Relaxed surfaces of CdCa2Hg3O6 (P63/mcm)

Miller indices refer to the conventional cell with roughly a = 6.2 Å, c = 12.5 Å. A slab's termination, or an adsorbate's site, needn't be the most stable one. Unless it was free, the lattice is the bulk crystal's, which may come from another functional.

A (11-20) slab (16 Ca, 8 Cd, 24 Hg and 48 O atoms), relaxed in r2SCAN:
96
Lattice="10.6218 0 0 0 12.4943 0 0 0 26.3303" pbc="T T F"
Hg 0 3.124 7.591
Hg 3.611 3.124 7.64
Hg 7.011 3.124 7.64
O 0 1.163 7.657
O 3.576 1.156 7.688
O 7.046 1.156 7.688
O 0 5.084 7.657
O 3.576 5.091 7.688
O 7.046 5.091 7.688
Ca 1.776 0.142 8.598
Ca 8.846 0.142 8.598
Cd 5.311 0.179 8.642
Ca 1.776 6.105 8.598
Cd 5.311 6.069 8.642
Ca 8.846 6.105 8.598
O 0 7.404 9.505
O 3.576 7.398 9.505
O 7.046 7.398 9.505
Hg 3.602 9.371 9.519
Hg 7.02 9.371 9.519
O 0 11.337 9.505
O 3.576 11.344 9.505
O 7.046 11.344 9.505
Hg 0 9.371 9.554
O 1.76 1.152 10.666
O 5.311 1.162 10.722
O 8.862 1.152 10.666
Hg 1.744 3.124 10.663
Hg 5.311 3.124 10.705
Hg 8.878 3.124 10.663
O 1.76 5.095 10.666
O 5.311 5.085 10.722
O 8.862 5.095 10.666
Cd 0 6.269 11.618
Ca 3.545 6.276 11.638
Ca 7.077 6.276 11.638
Cd 0 12.473 11.618
Ca 3.545 12.465 11.638
Ca 7.077 12.465 11.638
O 1.748 7.402 12.632
O 8.874 7.402 12.632
Hg 1.736 9.371 12.627
Hg 8.885 9.371 12.627
O 1.748 11.339 12.632
O 8.874 11.339 12.632
O 5.311 7.407 12.678
Hg 5.311 9.371 12.697
O 5.311 11.335 12.678
Hg 0 3.124 13.633
O 0 1.16 13.652
O 3.563 1.155 13.698
O 7.059 1.155 13.698
Hg 3.574 3.124 13.703
Hg 7.047 3.124 13.703
O 0 5.088 13.652
O 3.563 5.092 13.698
O 7.059 5.092 13.698
Ca 1.766 0.029 14.692
Cd 5.311 0.022 14.712
Ca 8.855 0.029 14.692
Ca 1.766 6.218 14.692
Cd 5.311 6.225 14.712
Ca 8.855 6.218 14.692
O 0 7.409 15.608
Hg 0 9.371 15.626
O 0 11.333 15.608
O 3.551 7.399 15.664
O 7.071 7.399 15.664
Hg 3.567 9.371 15.667
Hg 7.055 9.371 15.667
O 3.551 11.342 15.664
O 7.071 11.342 15.664
O 1.735 1.151 16.826
O 5.311 1.157 16.825
O 8.887 1.151 16.826
Hg 1.709 3.124 16.812
Hg 5.311 3.124 16.776
Hg 8.913 3.124 16.812
O 1.735 5.096 16.826
O 5.311 5.09 16.825
O 8.887 5.096 16.826
Cd 0 6.426 17.689
Ca 3.535 6.389 17.732
Ca 7.087 6.389 17.732
Cd 0 12.316 17.689
Ca 3.535 12.352 17.732
Ca 7.087 12.352 17.732
O 1.735 7.403 18.642
O 8.887 7.403 18.642
O 1.735 11.338 18.642
O 8.887 11.338 18.642
O 5.311 7.41 18.673
Hg 1.7 9.371 18.691
Hg 5.311 9.371 18.739
Hg 8.921 9.371 18.691
O 5.311 11.332 18.673

A (11-22) slab (16 Ca, 8 Cd, 24 Hg and 48 O atoms), relaxed in r2SCAN:
96
Lattice="10.6218 0 0 0 13.9182 0 0 0 25.946" pbc="T T F"
O 5.311 6.017 7.768
O 1.771 6.238 7.829
O 8.851 6.238 7.829
Hg 5.311 7.841 8.487
Hg 1.722 8.048 8.465
Hg 8.9 8.048 8.465
O 1.75 12.678 8.585
O 5.311 12.726 8.596
O 8.872 12.678 8.585
Ca 3.544 11.303 8.927
Ca 7.078 11.303 8.927
Ca 1.829 4.5 9.012
Ca 8.792 4.5 9.012
Cd 0 11.362 9.011
Cd 5.311 4.486 9.138
O 5.311 9.74 9.127
Hg 5.311 0.647 9.221
O 1.727 9.896 9.21
O 8.895 9.896 9.21
Hg 1.741 0.574 9.289
Hg 8.881 0.574 9.289
O 1.77 2.409 10.032
O 8.852 2.409 10.032
O 5.311 2.482 10.005
O 0 4.814 10.317
O 3.507 4.849 10.463
O 7.115 4.849 10.463
Hg 0 6.618 11.144
Hg 3.538 6.681 11.199
Hg 7.084 6.681 11.199
O 3.562 11.344 11.236
O 7.059 11.344 11.236
O 0 11.393 11.359
Cd 0 2.895 11.547
Cd 5.311 9.878 11.548
Ca 3.52 2.849 11.592
Ca 7.102 2.849 11.592
Ca 1.756 9.878 11.58
Ca 8.866 9.878 11.58
O 0 8.38 12.001
O 3.562 8.464 11.994
O 7.059 8.464 11.994
Hg 3.573 13.111 12.093
Hg 7.049 13.111 12.093
Hg 0 13.196 12.123
O 3.553 0.969 12.94
O 7.069 0.969 12.94
O 0 1.079 12.916
O 5.311 3.382 13.03
O 1.758 3.492 13.006
O 8.864 3.492 13.006
Hg 5.311 5.183 13.823
Hg 1.738 5.268 13.853
Hg 8.884 5.268 13.853
O 5.311 9.999 13.945
O 1.749 9.915 13.952
O 8.873 9.915 13.952
Ca 1.791 1.612 14.354
Cd 5.311 1.566 14.399
Ca 8.83 1.612 14.354
Cd 0 8.501 14.398
Ca 3.555 8.501 14.366
Ca 7.067 8.501 14.366
O 5.311 6.986 14.587
O 1.749 7.035 14.71
O 8.873 7.035 14.71
Hg 1.773 11.698 14.747
Hg 8.848 11.698 14.747
Hg 5.311 11.761 14.802
O 1.804 13.53 15.483
O 8.818 13.53 15.483
O 5.311 13.565 15.629
O 0 1.979 15.941
O 3.541 2.052 15.914
O 7.081 2.052 15.914
Hg 0 3.814 16.725
Hg 3.57 3.887 16.657
Hg 7.052 3.887 16.657
O 3.584 8.484 16.736
O 7.038 8.484 16.736
O 0 8.639 16.819
Cd 0 13.894 16.808
Cd 5.311 7.018 16.935
Ca 3.481 13.879 16.934
Ca 7.14 13.879 16.934
Ca 1.767 7.077 17.019
Ca 8.855 7.077 17.019
O 0 5.653 17.35
O 3.561 5.701 17.361
O 7.061 5.701 17.361
Hg 3.589 10.331 17.481
Hg 7.033 10.331 17.481
Hg 0 10.539 17.459
O 3.54 12.142 18.117
O 7.082 12.142 18.117
O 0 12.362 18.178

A (21-30) slab (24 Ca, 12 Cd, 36 Hg and 72 O atoms), relaxed in r2SCAN with the first 64 atoms held:
144
Lattice="12.4943 0 0 0 16.2251 0 0 0 27.7603" pbc="T T F"
O 7.402 4.263 11.507
Hg 9.371 4.275 11.497
O 11.339 4.263 11.507
O 1.155 9.675 11.525
Hg 3.124 9.69 11.53
O 5.092 9.675 11.525
Ca 0 15.066 11.519
Ca 6.247 15.066 11.519
O 7.402 0.776 12.206
Hg 9.371 0.779 12.221
O 11.339 0.776 12.206
O 1.155 6.178 12.17
Hg 3.124 6.175 12.155
O 5.092 6.178 12.17
Cd 0 11.589 12.188
Cd 6.247 11.589 12.188
Hg 9.371 13.489 12.846
O 1.155 2.69 12.869
Hg 3.124 2.679 12.879
O 5.092 2.69 12.869
Ca 0 8.113 12.857
Ca 6.247 8.113 12.857
O 7.402 13.504 12.851
O 11.339 13.504 12.851
Ca 0 4.636 13.526
Ca 6.247 4.636 13.526
O 7.402 10.058 13.514
Hg 9.371 10.07 13.504
O 11.339 10.058 13.514
O 1.155 15.47 13.532
Hg 3.124 15.484 13.537
O 5.092 15.47 13.532
Cd 0 1.159 14.195
Cd 6.247 1.159 14.195
O 7.402 6.571 14.213
Hg 9.371 6.574 14.228
O 11.339 6.571 14.213
O 1.155 11.972 14.177
Hg 3.124 11.969 14.162
O 5.092 11.972 14.177
O 7.402 3.073 14.858
Hg 9.371 3.059 14.853
O 11.339 3.073 14.858
O 1.155 8.485 14.876
Hg 3.124 8.473 14.886
O 5.092 8.485 14.876
Ca 0 13.907 14.864
Ca 6.247 13.907 14.864
O 1.155 5.039 15.539
O 5.092 5.039 15.539
Hg 3.124 5.054 15.544
Ca 0 10.43 15.533
Ca 6.247 10.43 15.533
O 7.402 15.853 15.522
Hg 9.371 15.864 15.511
O 11.339 15.853 15.522
O 1.155 1.542 16.185
Hg 3.124 1.539 16.169
O 5.092 1.542 16.185
Cd 0 6.954 16.203
Cd 6.247 6.954 16.203
O 7.402 12.365 16.22
Hg 9.371 12.368 16.236
O 11.339 12.365 16.22
O 1.147 14.455 7.624
Hg 3.124 14.519 7.604
O 5.1 14.455 7.624
O 1.164 10.804 8.233
Hg 3.124 10.78 8.173
O 5.084 10.804 8.233
Cd 0.008 16.101 8.364
Cd 6.239 16.101 8.364
Hg 9.371 1.523 8.737
O 7.404 1.584 8.784
O 11.337 1.584 8.784
O 1.154 7.313 8.93
Hg 3.124 7.266 8.889
O 5.094 7.313 8.93
Ca 0.168 12.699 8.874
Ca 6.079 12.699 8.874
Ca 0.136 9.231 9.516
Ca 6.111 9.231 9.516
O 7.408 14.499 9.507
Hg 9.371 14.522 9.529
O 11.334 14.499 9.507
O 1.16 3.913 9.617
O 5.087 3.913 9.617
Hg 3.124 3.951 9.586
O 7.399 11.154 10.092
Hg 9.371 11.161 10.141
O 11.342 11.154 10.092
O 1.165 0.389 10.238
Hg 3.124 0.404 10.231
O 5.082 0.389 10.238
Cd 0.151 5.778 10.194
Cd 6.096 5.778 10.194
Ca 6.267 2.355 10.767
Ca 12.475 2.355 10.767
Hg 9.371 7.638 10.778
O 7.397 7.66 10.757
O 11.344 7.66 10.757
O 1.158 13.114 10.889
Hg 3.124 13.095 10.908
O 5.089 13.114 10.889
O 7.402 8.873 16.847
Hg 9.371 8.862 16.84
O 11.34 8.873 16.847
Ca 0.018 3.44 16.94
Ca 6.229 3.44 16.94
O 1.151 14.283 16.972
Hg 3.124 14.261 16.961
O 5.096 14.283 16.972
Ca 6.372 0.012 17.524
Ca 12.37 0.012 17.524
O 7.407 5.44 17.505
Hg 9.371 5.449 17.481
O 11.334 5.44 17.505
O 1.148 10.891 17.644
Hg 3.124 10.91 17.625
O 5.1 10.891 17.644
O 7.418 1.903 18.106
Hg 9.371 1.899 18.14
O 11.323 1.903 18.106
Hg 3.124 7.466 18.206
Cd 6.401 12.782 18.207
Cd 12.341 12.782 18.207
O 1.157 7.491 18.259
O 5.09 7.491 18.259
Hg 9.371 14.638 18.845
O 7.4 14.66 18.795
O 11.342 14.66 18.795
O 1.171 4.121 18.872
Hg 3.124 4.088 18.877
O 5.076 4.121 18.872
Ca 6.418 9.341 18.87
Ca 12.324 9.341 18.87
Ca 6.263 5.911 19.363
Ca 12.479 5.911 19.363
O 7.402 11.259 19.484
Hg 9.371 11.311 19.522
O 11.339 11.259 19.484
O 7.406 7.686 20.139
O 11.335 7.686 20.139
Hg 9.371 7.719 20.187

A (10-10) slab (8 Ca, 4 Cd, 12 Hg and 24 O atoms), relaxed in r2SCAN with the first 16 atoms held:
48
Lattice="6.1325 0 0 0 12.4943 0 0 0 23.9007" pbc="T T F"
Ca 0 0 11.051
O 2.053 1.155 11.066
Hg 2.061 3.124 11.08
O 2.053 5.092 11.066
Ca 0 6.247 11.051
O 4.079 7.402 11.066
Hg 4.072 9.371 11.08
O 4.079 11.339 11.066
Cd 3.066 0 12.821
O 5.092 1.155 12.821
Hg 5.077 3.124 12.821
O 5.092 5.092 12.821
Cd 3.066 6.247 12.821
O 1.04 7.402 12.821
Hg 1.056 9.371 12.821
O 1.04 11.339 12.821
O 1.775 1.153 7.543
Hg 1.707 3.124 7.519
O 1.775 5.094 7.543
O 4.358 7.4 7.543
Hg 4.426 9.371 7.519
O 4.358 11.342 7.543
Cd 0 0 7.698
Cd 0 6.247 7.698
Ca 3.066 0 9.194
Ca 3.066 6.247 9.194
O 5.051 1.167 9.318
Hg 5.057 3.124 9.32
O 5.051 5.08 9.318
O 1.082 7.414 9.318
Hg 1.075 9.371 9.32
O 1.082 11.327 9.318
Hg 2.041 3.124 14.549
Hg 4.092 9.371 14.549
O 2.024 1.162 14.575
O 2.024 5.085 14.575
O 4.109 7.409 14.575
O 4.109 11.332 14.575
Ca 0 0 14.671
Ca 0 6.247 14.671
Ca 3.066 0 16.182
Ca 3.066 6.247 16.182
O 4.953 1.168 16.313
Hg 4.978 3.124 16.324
O 4.953 5.079 16.313
O 1.179 7.415 16.313
Hg 1.154 9.371 16.324
O 1.179 11.326 16.313

A (10-12) slab (12 Ca, 6 Cd, 18 Hg and 36 O atoms), relaxed in r2SCAN:
72
Lattice="6.1325 0 0 0 16.3991 0 0 0 27.159" pbc="T T F"
O 5.799 5.17 7.585
Hg 4.422 6.74 7.799
O 2.742 12.67 7.772
Ca 5.534 2.703 8.319
Ca 3.396 10.726 8.262
O 3.528 8.377 8.413
O 4.821 0.765 8.732
Hg 2.336 14.222 8.843
Hg 0.795 6.219 8.923
O 3.528 3.473 9.021
O 5.411 11.224 9.055
Cd 2.945 1.305 9.601
Cd 0.31 9.631 9.967
O 0.843 2.266 10.067
O 1.925 15.747 10.059
Hg 5.261 12.863 10.192
Hg 3.839 4.887 10.327
O 1.149 7.601 10.292
O 2.363 10.426 10.305
Ca 5.944 0.113 10.583
Ca 3.237 8.365 10.903
Hg 0.971 3.707 11.409
O 5.055 14.428 11.382
O 4.204 6.38 11.569
Hg 2.195 11.943 11.583
O 4.001 1.028 11.686
O 5.205 9.273 11.792
Ca 3.001 15.387 12.14
Ca 0.072 7.244 12.372
O 1.053 5.163 12.748
O 0.918 16.252 12.844
Hg 3.995 2.538 12.921
O 2.037 13.39 12.892
O 2.137 8.103 12.978
Hg 5.211 10.815 13.052
Cd 3.066 6.079 13.58
Cd 0 14.279 13.58
Hg 0.922 1.344 14.107
O 3.995 4.056 14.181
Hg 2.137 9.621 14.238
O 5.215 12.306 14.315
O 4.096 15.167 14.267
O 5.08 6.996 14.411
Ca 6.061 4.915 14.787
Ca 3.132 13.171 15.019
O 0.927 2.886 15.367
O 2.132 11.13 15.473
Hg 3.938 0.215 15.576
O 1.928 5.779 15.59
Hg 5.162 8.451 15.75
O 1.077 14.13 15.777
Ca 2.896 3.794 16.256
Ca 0.188 12.046 16.576
Hg 2.293 7.272 16.832
O 3.77 1.733 16.854
O 4.983 4.558 16.867
Hg 0.871 15.694 16.967
O 5.29 9.893 17.092
O 4.208 12.811 17.1
Cd 5.822 2.528 17.192
Cd 3.188 10.854 17.558
O 0.721 0.935 18.104
O 2.605 8.686 18.138
Hg 5.338 5.939 18.236
Hg 3.797 14.336 18.316
O 1.311 11.394 18.427
O 2.605 3.782 18.746
Ca 0.598 9.455 18.84
Ca 2.737 1.433 18.897
Hg 1.711 5.419 19.36
O 3.39 15.888 19.387
O 0.334 6.989 19.574
